Relaxed crystal structures

CuSbTe (C2/m), relaxed in r2SCAN+rVV10:
{"group": "C2/m", "cell": {"a": 11.599, "b": 4.25, "c": 6.975, "beta": 103.2}, "sites": [["Cu", "4i", 0.1875, 0, 0.4771], ["Sb", "4i", 0.2027, 0, 0.8648], ["Te", "4i", 0.4083, 0, 0.7013]]}

SbTeSe4 (P-1), relaxed in r2SCAN+rVV10:
{"group": "P-1", "cell": {"a": 8.284, "b": 9.485, "c": 4.441, "alpha": 86.98, "beta": 94.38, "gamma": 82.24}, "sites": [["Sb", "2i", 0.912, 0.2835, 0.1346], ["Te", "2i", 0.3625, 0.1174, 0.82], ["Se", "2i", 0.8778, 0.0539, 0.8414], ["Se", "2i", 0.1479, 0.3538, 0.8092], ["Se", "2i", 0.5623, 0.2447, 0.5038], ["Se", "2i", 0.6709, 0.4236, 0.7808]]}

Hf2Sb3Te (P4mm), relaxed in r2SCAN+rVV10:
{"group": "P4mm", "cell": {"a": 4.158, "c": 8.426}, "sites": [["Hf", "1a", 0, 0, 0.264], ["Hf", "1b", 0.5, 0.5, 0.7388], ["Sb", "2c", 0.5, 0, 0.0021], ["Sb", "1a", 0, 0, 0.6241], ["Te", "1b", 0.5, 0.5, 0.382]]}
